Relaxed surfaces of PdSbSe (P213)

Miller indices refer to the conventional cell with roughly a = 6.4 Å. A slab's termination, or an adsorbate's site, needn't be the most stable one. Unless it was free, the lattice is the bulk crystal's, which may come from another functional.

A (100) slab with OH added as an adsorbate (HOPd8Sb8Se8), relaxed in RPBE with the first 16 atoms held:
26
Lattice="6.4829 0 0 0 6.4829 0 0 0 25.593" pbc="T T F"
Sb 2.365 1.017 5.917
Se 0.804 4.143 5.94
Pd 0.013 0.059 6.778
Pd 3.138 3.378 6.841
Sb 5.696 2.553 7.342
Se 3.956 5.831 7.297
Se 2.425 2.329 9.2
Sb 0.788 5.582 9.171
Pd 0.003 3.097 9.938
Pd 3.245 6.374 9.937
Se 5.707 0.64 10.722
Sb 4.004 3.897 10.689
Sb 2.479 0.655 12.404
Se 0.776 3.881 12.371
Pd 3.238 3.132 13.155
Pd 6.48 6.339 13.155
Se 4.044 5.563 13.845
Sb 5.697 2.333 13.914
Se 2.417 2.579 15.817
Sb 0.751 5.837 15.785
Pd 3.221 0.247 16.427
Pd 6.453 3.308 16.364
Sb 4.097 4.333 17.044
Se 5.617 0.953 17.198
O 3.726 3.939 18.974
H 4.105 3.081 19.242

A (100) slab with OH added as an adsorbate (HOPd8Sb8Se8), relaxed in RPBE with the first 16 atoms held:
26
Lattice="6.4829 0 0 0 6.4829 0 0 0 25.593" pbc="T T F"
Sb 2.365 1.017 5.917
Se 0.804 4.143 5.94
Pd 0.013 0.059 6.778
Pd 3.138 3.378 6.841
Sb 5.696 2.553 7.342
Se 3.956 5.831 7.297
Se 2.425 2.329 9.2
Sb 0.788 5.582 9.171
Pd 0.003 3.097 9.938
Pd 3.245 6.374 9.937
Se 5.707 0.64 10.722
Sb 4.004 3.897 10.689
Sb 2.479 0.655 12.404
Se 0.776 3.881 12.371
Pd 3.238 3.132 13.155
Pd 6.48 6.339 13.155
Se 4.048 5.566 13.845
Sb 5.698 2.331 13.913
Se 2.406 2.572 15.835
Sb 0.746 5.836 15.783
Pd 3.223 0.234 16.415
Pd 6.446 3.298 16.367
Sb 4.099 4.326 17.043
Se 5.62 0.938 17.208
O 3.858 3.825 18.975
H 3.234 4.439 19.401
